Relaxed structures from a DFT study of the reaction Pb (adatom) + Si (top layer) → Pb (top layer) + Si (adatom) (incorporation of an adatom) on clean Si(001)-2×1

They can include metastable forms and reference structures, such as a clean host or a free molecule. Learned potentials proposed many of the starting structures, and made any amorphous part.

A slab (H32PbSi112), relaxed in r2SCAN+rVV10 with the first 64 atoms held:
145
Lattice="15.3748 0 0 0 15.3748 0 0 0 25" pbc="T T F"
H 1.922 0.789 6
H 5.766 0.789 6
H 9.609 0.789 6
H 13.453 0.789 6
H 1.922 3.055 6
H 5.766 3.055 6
H 9.609 3.055 6
H 13.453 3.055 6
H 1.922 4.633 6
H 5.766 4.633 6
H 9.609 4.633 6
H 13.453 4.633 6
H 1.922 6.899 6
H 5.766 6.899 6
H 9.609 6.899 6
H 13.453 6.899 6
H 1.922 8.476 6
H 5.766 8.476 6
H 9.609 8.476 6
H 13.453 8.476 6
H 1.922 10.742 6
H 5.766 10.742 6
H 9.609 10.742 6
H 13.453 10.742 6
H 1.922 12.32 6
H 5.766 12.32 6
H 9.609 12.32 6
H 13.453 12.32 6
H 1.922 14.586 6
H 5.766 14.586 6
H 9.609 14.586 6
H 13.453 14.586 6
Si 1.922 1.922 6.968
Si 5.766 1.922 6.968
Si 9.609 1.922 6.968
Si 13.453 1.922 6.968
Si 1.922 5.766 6.968
Si 5.766 5.766 6.968
Si 9.609 5.766 6.968
Si 13.453 5.766 6.968
Si 1.922 9.609 6.968
Si 5.766 9.609 6.968
Si 9.609 9.609 6.968
Si 13.453 9.609 6.968
Si 1.922 13.453 6.968
Si 5.766 13.453 6.968
Si 9.609 13.453 6.968
Si 13.453 13.453 6.968
Si 0 1.922 8.327
Si 3.844 1.922 8.327
Si 7.687 1.922 8.327
Si 11.531 1.922 8.327
Si 0 5.766 8.327
Si 3.844 5.766 8.327
Si 7.687 5.766 8.327
Si 11.531 5.766 8.327
Si 0 9.609 8.327
Si 3.844 9.609 8.327
Si 7.687 9.609 8.327
Si 11.531 9.609 8.327
Si 0 13.453 8.327
Si 3.844 13.453 8.327
Si 7.687 13.453 8.327
Si 11.531 13.453 8.327
Si 7.626 0.001 9.68
Si 11.552 0 9.685
Si 3.899 3.845 9.69
Si 7.663 3.847 9.694
Si 11.597 3.844 9.684
Si 15.369 3.846 9.697
Si 3.854 7.687 9.685
Si 7.628 7.681 9.671
Si 11.547 7.685 9.682
Si 15.307 7.685 9.683
Si 3.898 11.532 9.677
Si 7.677 11.537 9.674
Si 11.592 11.533 9.679
Si 15.346 11.535 9.679
Si 3.861 15.371 9.687
Si 15.324 15.37 9.692
Si 9.581 0.003 10.938
Si 9.64 3.847 10.942
Si 1.884 7.653 10.948
Si 9.577 7.682 10.932
Si 1.938 11.526 10.933
Si 9.639 11.533 10.939
Si 1.958 3.856 10.975
Si 1.904 15.359 10.966
Si 5.741 0.012 11.137
Si 13.429 0.003 11.144
Si 13.482 3.848 11.146
Si 5.748 7.665 11.117
Si 13.418 7.678 11.14
Si 5.799 11.549 11.111
Si 13.471 11.531 11.14
Si 5.782 3.859 11.155
Si 1.839 9.6 12.223
Si 1.929 1.913 12.28
Si 9.612 1.923 12.267
Si 1.948 5.767 12.327
Si 9.607 5.77 12.273
Si 9.601 9.605 12.252
Si 1.936 13.418 12.296
Si 9.614 13.456 12.265
Si 5.785 9.612 12.465
Si 13.422 9.606 12.535
Si 5.787 13.46 12.535
Si 5.765 1.929 12.552
Si 13.462 1.924 12.555
Si 5.735 5.78 12.58
Si 13.462 5.765 12.562
Si 13.448 13.453 12.55
Si 3.718 9.599 13.592
Si 0.119 1.832 13.806
Si 7.796 1.824 13.798
Si 11.429 2.03 13.802
Si 3.746 2.05 13.818
Si 11.424 5.667 13.81
Si 0.11 5.887 13.828
Si 7.78 5.882 13.797
Si 0.062 9.46 13.793
Si 7.774 9.509 13.773
Si 11.402 9.708 13.795
Si 11.422 13.347 13.808
Si 3.783 13.378 13.814
Si 0.098 13.561 13.817
Si 7.8 13.574 13.8
Si 3.72 5.774 13.872
Si 10.539 0.005 14.539
Si 0.995 3.867 14.542
Si 8.674 3.857 14.535
Si 0.888 11.491 14.507
Si 8.659 11.534 14.525
Si 2.867 0.024 14.556
Si 10.516 7.686 14.551
Si 3.022 7.759 14.987
Si 3.173 11.444 15.05
Si 3.214 3.878 15.237
Si 0.641 0.008 15.252
Si 8.313 0.012 15.263
Si 10.897 3.846 15.256
Si 0.62 7.705 15.298
Si 8.27 7.704 15.255
Si 10.882 11.524 15.252
Pb 4.699 9.446 16.343

A slab (H32PbSi112), relaxed in r2SCAN+rVV10 with the first 64 atoms held:
145
Lattice="15.3748 0 0 0 15.3748 0 0 0 25" pbc="T T F"
H 1.922 0.789 6
H 5.766 0.789 6
H 9.609 0.789 6
H 13.453 0.789 6
H 1.922 3.055 6
H 5.766 3.055 6
H 9.609 3.055 6
H 13.453 3.055 6
H 1.922 4.633 6
H 5.766 4.633 6
H 9.609 4.633 6
H 13.453 4.633 6
H 1.922 6.899 6
H 5.766 6.899 6
H 9.609 6.899 6
H 13.453 6.899 6
H 1.922 8.476 6
H 5.766 8.476 6
H 9.609 8.476 6
H 13.453 8.476 6
H 1.922 10.742 6
H 5.766 10.742 6
H 9.609 10.742 6
H 13.453 10.742 6
H 1.922 12.32 6
H 5.766 12.32 6
H 9.609 12.32 6
H 13.453 12.32 6
H 1.922 14.586 6
H 5.766 14.586 6
H 9.609 14.586 6
H 13.453 14.586 6
Si 1.922 1.922 6.968
Si 5.766 1.922 6.968
Si 9.609 1.922 6.968
Si 13.453 1.922 6.968
Si 1.922 5.766 6.968
Si 5.766 5.766 6.968
Si 9.609 5.766 6.968
Si 13.453 5.766 6.968
Si 1.922 9.609 6.968
Si 5.766 9.609 6.968
Si 9.609 9.609 6.968
Si 13.453 9.609 6.968
Si 1.922 13.453 6.968
Si 5.766 13.453 6.968
Si 9.609 13.453 6.968
Si 13.453 13.453 6.968
Si 0 1.922 8.327
Si 3.844 1.922 8.327
Si 7.687 1.922 8.327
Si 11.531 1.922 8.327
Si 0 5.766 8.327
Si 3.844 5.766 8.327
Si 7.687 5.766 8.327
Si 11.531 5.766 8.327
Si 0 9.609 8.327
Si 3.844 9.609 8.327
Si 7.687 9.609 8.327
Si 11.531 9.609 8.327
Si 0 13.453 8.327
Si 3.844 13.453 8.327
Si 7.687 13.453 8.327
Si 11.531 13.453 8.327
Si 3.861 0.004 9.688
Si 7.626 -0.001 9.68
Si 11.552 0 9.685
Si 15.324 0.005 9.692
Si 3.898 3.843 9.677
Si 7.677 3.838 9.674
Si 11.592 3.841 9.678
Si 15.346 3.84 9.679
Si 3.854 7.688 9.685
Si 7.628 7.693 9.67
Si 11.547 7.69 9.681
Si 15.307 7.69 9.682
Si 3.899 11.53 9.69
Si 7.663 11.528 9.694
Si 11.597 11.53 9.684
Si 15.369 11.529 9.697
Si 1.938 3.849 10.933
Si 9.639 3.841 10.938
Si 1.884 7.722 10.948
Si 9.577 7.692 10.932
Si 9.641 11.527 10.942
Si 9.581 15.371 10.938
Si 1.904 0.017 10.967
Si 1.958 11.519 10.976
Si 5.799 3.825 11.111
Si 13.472 3.843 11.139
Si 5.748 7.709 11.117
Si 13.418 7.696 11.139
Si 13.483 11.526 11.146
Si 5.741 15.363 11.138
Si 13.43 15.37 11.144
Si 5.782 11.516 11.155
Si 1.838 5.775 12.222
Si 9.615 1.918 12.263
Si 1.935 1.958 12.297
Si 9.601 5.769 12.253
Si 1.949 9.608 12.328
Si 9.607 9.604 12.273
Si 1.93 13.463 12.28
Si 9.612 13.451 12.268
Si 5.787 1.914 12.536
Si 5.784 5.763 12.464
Si 13.423 5.768 12.534
Si 13.448 1.921 12.55
Si 5.735 9.595 12.58
Si 13.461 9.608 12.562
Si 5.765 13.446 12.553
Si 13.462 13.45 12.555
Si 3.717 5.777 13.591
Si 0.098 1.812 13.818
Si 7.801 1.799 13.799
Si 3.783 1.999 13.814
Si 11.421 2.027 13.805
Si 11.402 5.668 13.795
Si 0.063 5.912 13.794
Si 7.773 5.865 13.774
Si 0.109 9.485 13.828
Si 7.78 9.493 13.797
Si 11.423 9.707 13.81
Si 3.747 13.327 13.819
Si 11.43 13.345 13.804
Si 0.119 13.544 13.806
Si 7.795 13.549 13.799
Si 3.721 9.601 13.872
Si 8.662 3.84 14.523
Si 0.885 3.881 14.512
Si 0.994 11.507 14.54
Si 8.675 11.517 14.536
Si 10.539 15.37 14.539
Si 10.515 7.688 14.552
Si 2.866 15.352 14.557
Si 3.172 3.932 15.049
Si 3.023 7.617 14.988
Si 10.884 3.85 15.25
Si 3.211 11.498 15.235
Si 0.62 7.668 15.299
Si 8.268 7.67 15.254
Si 10.898 11.528 15.257
Si 0.64 15.366 15.254
Si 8.313 15.362 15.264
Pb 4.701 5.93 16.342

A slab (H32PbSi112), relaxed in r2SCAN+rVV10 with the first 64 atoms held:
145
Lattice="15.3748 0 0 0 15.3748 0 0 0 25" pbc="T T F"
H 1.922 0.789 6
H 5.766 0.789 6
H 9.609 0.789 6
H 13.453 0.789 6
H 1.922 3.055 6
H 5.766 3.055 6
H 9.609 3.055 6
H 13.453 3.055 6
H 1.922 4.633 6
H 5.766 4.633 6
H 9.609 4.633 6
H 13.453 4.633 6
H 1.922 6.899 6
H 5.766 6.899 6
H 9.609 6.899 6
H 13.453 6.899 6
H 1.922 8.476 6
H 5.766 8.476 6
H 9.609 8.476 6
H 13.453 8.476 6
H 1.922 10.742 6
H 5.766 10.742 6
H 9.609 10.742 6
H 13.453 10.742 6
H 1.922 12.32 6
H 5.766 12.32 6
H 9.609 12.32 6
H 13.453 12.32 6
H 1.922 14.586 6
H 5.766 14.586 6
H 9.609 14.586 6
H 13.453 14.586 6
Si 1.922 1.922 6.968
Si 5.766 1.922 6.968
Si 9.609 1.922 6.968
Si 13.453 1.922 6.968
Si 1.922 5.766 6.968
Si 5.766 5.766 6.968
Si 9.609 5.766 6.968
Si 13.453 5.766 6.968
Si 1.922 9.609 6.968
Si 5.766 9.609 6.968
Si 9.609 9.609 6.968
Si 13.453 9.609 6.968
Si 1.922 13.453 6.968
Si 5.766 13.453 6.968
Si 9.609 13.453 6.968
Si 13.453 13.453 6.968
Si 0 1.922 8.327
Si 3.844 1.922 8.327
Si 7.687 1.922 8.327
Si 11.531 1.922 8.327
Si 0 5.766 8.327
Si 3.844 5.766 8.327
Si 7.687 5.766 8.327
Si 11.531 5.766 8.327
Si 0 9.609 8.327
Si 3.844 9.609 8.327
Si 7.687 9.609 8.327
Si 11.531 9.609 8.327
Si 0 13.453 8.327
Si 3.844 13.453 8.327
Si 7.687 13.453 8.327
Si 11.531 13.453 8.327
Si 3.905 0.001 9.68
Si 15.354 0 9.684
Si 3.868 3.847 9.694
Si 7.632 3.845 9.691
Si 11.537 3.846 9.697
Si 15.309 3.844 9.684
Si 3.903 7.681 9.671
Si 7.676 7.687 9.686
Si 11.599 7.685 9.682
Si 15.359 7.685 9.681
Si 3.854 11.537 9.674
Si 7.633 11.532 9.677
Si 11.56 11.535 9.679
Si 15.314 11.533 9.678
Si 7.67 15.371 9.689
Si 11.582 15.369 9.692
Si 1.95 0.003 10.938
Si 1.89 3.848 10.942
Si 1.954 7.682 10.932
Si 9.647 7.652 10.948
Si 1.892 11.533 10.938
Si 9.593 11.526 10.932
Si 9.574 3.855 10.976
Si 9.628 15.358 10.967
Si 5.79 0.012 11.139
Si 13.476 0.004 11.143
Si 13.424 3.849 11.144
Si 5.783 7.665 11.118
Si 13.488 7.679 11.138
Si 5.732 11.55 11.112
Si 13.434 11.532 11.138
Si 5.749 3.859 11.157
Si 9.692 9.599 12.222
Si 1.919 1.924 12.267
Si 9.603 1.912 12.281
Si 1.925 5.77 12.273
Si 9.583 5.767 12.328
Si 1.931 9.605 12.253
Si 9.595 13.417 12.296
Si 1.916 13.456 12.264
Si 5.746 9.611 12.465
Si 13.483 9.606 12.532
Si 5.743 13.461 12.537
Si 13.457 13.453 12.549
Si 5.766 1.929 12.555
Si 13.444 1.925 12.552
Si 5.796 5.779 12.582
Si 13.445 5.767 12.56
Si 7.813 9.597 13.593
Si 3.734 1.827 13.801
Si 11.416 1.832 13.805
Si 0.099 2.03 13.801
Si 7.786 2.047 13.82
Si 0.106 5.667 13.808
Si 3.75 5.881 13.8
Si 11.424 5.89 13.827
Si 3.757 9.51 13.775
Si 11.469 9.461 13.791
Si 0.128 9.707 13.794
Si 0.108 13.347 13.805
Si 7.749 13.376 13.815
Si 3.728 13.576 13.801
Si 11.434 13.562 13.816
Si 7.812 5.774 13.874
Si 0.987 0.005 14.539
Si 2.851 3.858 14.537
Si 10.541 3.869 14.54
Si 2.868 11.535 14.524
Si 10.644 11.492 14.507
Si 8.67 0.022 14.556
Si 1.013 7.686 14.552
Si 8.51 7.758 14.99
Si 8.359 11.442 15.05
Si 8.324 3.877 15.234
Si 3.212 0.013 15.264
Si 10.896 0.009 15.251
Si 0.626 3.846 15.256
Si 3.259 7.705 15.255
Si 10.914 7.707 15.297
Si 0.646 11.524 15.25
Pb 6.829 9.443 16.342

A slab (H32PbSi112), relaxed in r2SCAN+rVV10 with the first 64 atoms held:
145
Lattice="15.3748 0 0 0 15.3748 0 0 0 25" pbc="T T F"
H 1.922 0.789 6
H 5.766 0.789 6
H 9.609 0.789 6
H 13.453 0.789 6
H 1.922 3.055 6
H 5.766 3.055 6
H 9.609 3.055 6
H 13.453 3.055 6
H 1.922 4.633 6
H 5.766 4.633 6
H 9.609 4.633 6
H 13.453 4.633 6
H 1.922 6.899 6
H 5.766 6.899 6
H 9.609 6.899 6
H 13.453 6.899 6
H 1.922 8.476 6
H 5.766 8.476 6
H 9.609 8.476 6
H 13.453 8.476 6
H 1.922 10.742 6
H 5.766 10.742 6
H 9.609 10.742 6
H 13.453 10.742 6
H 1.922 12.32 6
H 5.766 12.32 6
H 9.609 12.32 6
H 13.453 12.32 6
H 1.922 14.586 6
H 5.766 14.586 6
H 9.609 14.586 6
H 13.453 14.586 6
Si 1.922 1.922 6.968
Si 5.766 1.922 6.968
Si 9.609 1.922 6.968
Si 13.453 1.922 6.968
Si 1.922 5.766 6.968
Si 5.766 5.766 6.968
Si 9.609 5.766 6.968
Si 13.453 5.766 6.968
Si 1.922 9.609 6.968
Si 5.766 9.609 6.968
Si 9.609 9.609 6.968
Si 13.453 9.609 6.968
Si 1.922 13.453 6.968
Si 5.766 13.453 6.968
Si 9.609 13.453 6.968
Si 13.453 13.453 6.968
Si 0 1.922 8.327
Si 3.844 1.922 8.327
Si 7.687 1.922 8.327
Si 11.531 1.922 8.327
Si 0 5.766 8.327
Si 3.844 5.766 8.327
Si 7.687 5.766 8.327
Si 11.531 5.766 8.327
Si 0 9.609 8.327
Si 3.844 9.609 8.327
Si 7.687 9.609 8.327
Si 11.531 9.609 8.327
Si 0 13.453 8.327
Si 3.844 13.453 8.327
Si 7.687 13.453 8.327
Si 11.531 13.453 8.327
Si 7.676 -0.001 9.69
Si 15.356 0.001 9.687
Si 3.858 3.841 9.683
Si 7.633 3.849 9.693
Si 15.305 3.847 9.687
Si 11.542 3.851 9.696
Si 3.9 7.682 9.673
Si 7.664 7.677 9.674
Si 11.599 7.681 9.675
Si 15.36 7.682 9.68
Si 3.857 11.535 9.683
Si 7.626 11.538 9.677
Si 11.553 11.538 9.681
Si 15.313 11.535 9.679
Si 3.914 15.37 9.688
Si 11.585 15.372 9.693
Si 1.889 3.839 10.941
Si 1.951 7.686 10.938
Si 9.636 7.68 10.915
Si 1.89 11.531 10.94
Si 9.582 11.577 10.928
Si 1.955 15.372 10.94
Si 9.582 3.873 10.979
Si 9.631 15.371 10.968
Si 13.479 0.001 11.147
Si 5.735 3.824 11.137
Si 5.784 7.67 11.12
Si 13.486 7.68 11.131
Si 5.736 11.537 11.13
Si 13.433 11.544 11.136
Si 13.418 3.853 11.157
Si 5.806 15.353 11.154
Si 9.627 9.622 12.161
Si 1.925 1.918 12.27
Si 9.615 1.933 12.271
Si 1.922 5.763 12.262
Si 9.629 5.814 12.328
Si 1.921 9.607 12.266
Si 1.929 13.452 12.269
Si 9.633 13.456 12.326
Si 5.747 5.748 12.533
Si 5.739 9.6 12.497
Si 13.466 9.603 12.51
Si 5.771 1.904 12.553
Si 13.456 1.927 12.555
Si 13.451 5.78 12.576
Si 5.791 13.429 12.583
Si 13.449 13.461 12.565
Si 7.797 9.657 13.646
Si 11.404 9.605 13.654
Si 3.743 1.802 13.806
Si 11.427 1.838 13.804
Si 0.111 2.024 13.807
Si 7.807 1.975 13.796
Si 7.746 5.596 13.822
Si 0.117 5.658 13.807
Si 3.733 5.866 13.8
Si 3.741 9.498 13.794
Si 0.1 9.715 13.796
Si 0.11 13.343 13.802
Si 11.427 13.531 13.831
Si 3.745 13.552 13.805
Si 11.446 5.903 13.899
Si 7.819 13.303 13.884
Si 8.603 7.638 14.435
Si 2.864 3.832 14.54
Si 1 7.692 14.531
Si 2.856 11.525 14.535
Si 0.996 15.368 14.541
Si 10.534 3.859 14.564
Si 8.722 15.337 14.57
Si 10.906 11.506 14.907
Si 8.493 11.376 15.099
Si 10.939 0.01 15.247
Si 10.821 7.852 15.159
Si 0.642 3.84 15.261
Si 8.303 3.794 15.256
Si 3.225 7.686 15.258
Si 0.63 11.525 15.259
Si 3.221 15.365 15.267
Pb 10.109 10.201 17.166

A slab (H32PbSi112), relaxed in r2SCAN+rVV10 with the first 64 atoms held:
145
Lattice="15.3748 0 0 0 15.3748 0 0 0 25" pbc="T T F"
H 1.922 0.789 6
H 5.766 0.789 6
H 9.609 0.789 6
H 13.453 0.789 6
H 1.922 3.055 6
H 5.766 3.055 6
H 9.609 3.055 6
H 13.453 3.055 6
H 1.922 4.633 6
H 5.766 4.633 6
H 9.609 4.633 6
H 13.453 4.633 6
H 1.922 6.899 6
H 5.766 6.899 6
H 9.609 6.899 6
H 13.453 6.899 6
H 1.922 8.476 6
H 5.766 8.476 6
H 9.609 8.476 6
H 13.453 8.476 6
H 1.922 10.742 6
H 5.766 10.742 6
H 9.609 10.742 6
H 13.453 10.742 6
H 1.922 12.32 6
H 5.766 12.32 6
H 9.609 12.32 6
H 13.453 12.32 6
H 1.922 14.586 6
H 5.766 14.586 6
H 9.609 14.586 6
H 13.453 14.586 6
Si 1.922 1.922 6.968
Si 5.766 1.922 6.968
Si 9.609 1.922 6.968
Si 13.453 1.922 6.968
Si 1.922 5.766 6.968
Si 5.766 5.766 6.968
Si 9.609 5.766 6.968
Si 13.453 5.766 6.968
Si 1.922 9.609 6.968
Si 5.766 9.609 6.968
Si 9.609 9.609 6.968
Si 13.453 9.609 6.968
Si 1.922 13.453 6.968
Si 5.766 13.453 6.968
Si 9.609 13.453 6.968
Si 13.453 13.453 6.968
Si 0 1.922 8.327
Si 3.844 1.922 8.327
Si 7.687 1.922 8.327
Si 11.531 1.922 8.327
Si 0 5.766 8.327
Si 3.844 5.766 8.327
Si 7.687 5.766 8.327
Si 11.531 5.766 8.327
Si 0 9.609 8.327
Si 3.844 9.609 8.327
Si 7.687 9.609 8.327
Si 11.531 9.609 8.327
Si 0 13.453 8.327
Si 3.844 13.453 8.327
Si 7.687 13.453 8.327
Si 11.531 13.453 8.327
Si 3.9 0.005 9.674
Si 7.664 0.01 9.675
Si 11.598 0.006 9.675
Si 15.361 0.005 9.679
Si 3.858 3.846 9.683
Si 7.633 3.838 9.693
Si 11.542 3.836 9.696
Si 15.305 3.841 9.687
Si 3.915 7.692 9.689
Si 7.676 7.688 9.69
Si 11.585 7.69 9.693
Si 15.357 7.687 9.687
Si 3.857 11.527 9.683
Si 7.626 11.525 9.677
Si 11.553 11.524 9.681
Si 15.312 11.527 9.679
Si 1.951 0.001 10.938
Si 9.636 0.009 10.915
Si 1.889 3.848 10.94
Si 1.956 7.69 10.941
Si 1.89 11.53 10.94
Si 9.582 11.486 10.927
Si 9.581 3.815 10.979
Si 9.632 7.692 10.967
Si 5.784 0.017 11.122
Si 13.487 0.007 11.129
Si 5.735 3.862 11.137
Si 13.479 7.687 11.146
Si 5.736 11.524 11.13
Si 13.432 11.518 11.136
Si 13.418 3.834 11.156
Si 5.806 7.707 11.155
Si 9.627 13.44 12.161
Si 1.922 1.924 12.262
Si 9.629 1.875 12.329
Si 1.925 5.768 12.269
Si 9.615 5.755 12.27
Si 1.929 9.61 12.271
Si 9.634 9.607 12.325
Si 1.921 13.454 12.266
Si 5.747 1.94 12.535
Si 5.74 13.462 12.498
Si 13.466 13.459 12.51
Si 13.451 1.906 12.574
Si 5.771 5.782 12.556
Si 13.456 5.761 12.553
Si 5.792 9.632 12.583
Si 13.449 9.601 12.564
Si 7.798 13.403 13.646
Si 11.404 13.459 13.654
Si 3.731 1.824 13.801
Si 0.115 2.026 13.805
Si 7.747 2.09 13.826
Si 0.111 5.661 13.805
Si 7.809 5.71 13.798
Si 3.741 5.884 13.807
Si 11.428 5.854 13.803
Si 3.746 9.511 13.807
Si 11.427 9.531 13.831
Si 0.109 9.718 13.802
Si 0.099 13.345 13.796
Si 3.741 13.565 13.794
Si 11.448 1.784 13.897
Si 7.82 9.757 13.883
Si 8.605 0.047 14.436
Si 2.855 3.855 14.54
Si 0.995 7.693 14.54
Si 2.856 11.538 14.536
Si 0.998 15.368 14.531
Si 10.542 3.83 14.562
Si 8.723 7.723 14.57
Si 10.906 11.558 14.907
Si 8.493 11.683 15.099
Si 10.941 7.678 15.249
Si 10.823 15.211 15.159
Si 3.223 0.002 15.257
Si 0.631 3.845 15.263
Si 8.313 3.892 15.256
Si 3.219 7.697 15.265
Si 0.63 11.535 15.259
Pb 10.107 12.856 17.167

A slab (H32PbSi112), relaxed in r2SCAN+rVV10 with the first 64 atoms held:
145
Lattice="15.3748 0 0 0 15.3748 0 0 0 25" pbc="T T F"
H 1.922 0.789 6
H 5.766 0.789 6
H 9.609 0.789 6
H 13.453 0.789 6
H 1.922 3.055 6
H 5.766 3.055 6
H 9.609 3.055 6
H 13.453 3.055 6
H 1.922 4.633 6
H 5.766 4.633 6
H 9.609 4.633 6
H 13.453 4.633 6
H 1.922 6.899 6
H 5.766 6.899 6
H 9.609 6.899 6
H 13.453 6.899 6
H 1.922 8.476 6
H 5.766 8.476 6
H 9.609 8.476 6
H 13.453 8.476 6
H 1.922 10.742 6
H 5.766 10.742 6
H 9.609 10.742 6
H 13.453 10.742 6
H 1.922 12.32 6
H 5.766 12.32 6
H 9.609 12.32 6
H 13.453 12.32 6
H 1.922 14.586 6
H 5.766 14.586 6
H 9.609 14.586 6
H 13.453 14.586 6
Si 1.922 1.922 6.968
Si 5.766 1.922 6.968
Si 9.609 1.922 6.968
Si 13.453 1.922 6.968
Si 1.922 5.766 6.968
Si 5.766 5.766 6.968
Si 9.609 5.766 6.968
Si 13.453 5.766 6.968
Si 1.922 9.609 6.968
Si 5.766 9.609 6.968
Si 9.609 9.609 6.968
Si 13.453 9.609 6.968
Si 1.922 13.453 6.968
Si 5.766 13.453 6.968
Si 9.609 13.453 6.968
Si 13.453 13.453 6.968
Si 0 1.922 8.327
Si 3.844 1.922 8.327
Si 7.687 1.922 8.327
Si 11.531 1.922 8.327
Si 0 5.766 8.327
Si 3.844 5.766 8.327
Si 7.687 5.766 8.327
Si 11.531 5.766 8.327
Si 0 9.609 8.327
Si 3.844 9.609 8.327
Si 7.687 9.609 8.327
Si 11.531 9.609 8.327
Si 0 13.453 8.327
Si 3.844 13.453 8.327
Si 7.687 13.453 8.327
Si 11.531 13.453 8.327
Si 3.86 0 9.687
Si 11.543 0 9.691
Si 3.914 3.846 9.685
Si 11.585 3.849 9.694
Si 15.36 3.841 9.684
Si 7.677 3.851 9.696
Si 3.858 7.683 9.678
Si 7.621 7.682 9.674
Si 11.555 7.677 9.676
Si 15.318 7.682 9.675
Si 3.906 11.535 9.679
Si 7.666 11.538 9.68
Si 11.594 11.537 9.677
Si 15.361 11.535 9.683
Si 7.633 15.372 9.692
Si 15.303 15.371 9.689
Si 1.955 3.84 10.938
Si 1.893 7.687 10.938
Si 9.583 7.678 10.916
Si 1.954 11.532 10.941
Si 9.638 11.575 10.927
Si 1.887 15.373 10.941
Si 9.637 3.871 10.981
Si 9.587 15.369 10.967
Si 5.739 -0.001 11.144
Si 13.482 3.826 11.141
Si 5.732 7.681 11.126
Si 13.434 7.669 11.125
Si 5.786 11.544 11.135
Si 13.483 11.538 11.131
Si 5.801 3.852 11.154
Si 13.412 15.357 11.158
Si 9.592 9.621 12.162
Si 1.919 1.92 12.268
Si 9.602 1.93 12.271
Si 1.926 5.763 12.259
Si 9.589 5.812 12.329
Si 1.924 9.608 12.266
Si 1.914 13.452 12.271
Si 9.585 13.454 12.324
Si 5.762 1.924 12.549
Si 13.471 5.747 12.541
Si 5.752 9.604 12.507
Si 13.48 9.6 12.501
Si 13.446 1.908 12.561
Si 5.767 5.782 12.568
Si 13.427 13.431 12.584
Si 5.769 13.46 12.563
Si 11.421 9.662 13.649
Si 7.813 9.604 13.653
Si 0.105 1.808 13.809
Si 7.786 1.828 13.801
Si 3.735 2.026 13.802
Si 11.406 1.979 13.803
Si 11.467 5.597 13.83
Si 3.733 5.66 13.802
Si 0.119 5.865 13.799
Si 0.105 9.497 13.796
Si 3.747 9.718 13.796
Si 3.735 13.344 13.801
Si 7.791 13.53 13.83
Si 0.098 13.552 13.808
Si 7.765 5.904 13.893
Si 11.398 13.308 13.882
Si 10.609 7.642 14.433
Si 1.003 3.835 14.536
Si 2.853 7.694 14.53
Si 0.989 11.525 14.536
Si 2.851 15.37 14.538
Si 8.661 3.856 14.561
Si 10.492 15.34 14.571
Si 8.311 11.504 14.906
Si 10.723 11.382 15.098
Si 8.275 0.006 15.25
Si 8.392 7.85 15.156
Si 3.225 3.842 15.264
Si 10.886 3.796 15.258
Si 0.629 7.684 15.257
Si 3.216 11.528 15.258
Si 0.627 15.368 15.265
Pb 9.113 10.201 17.162
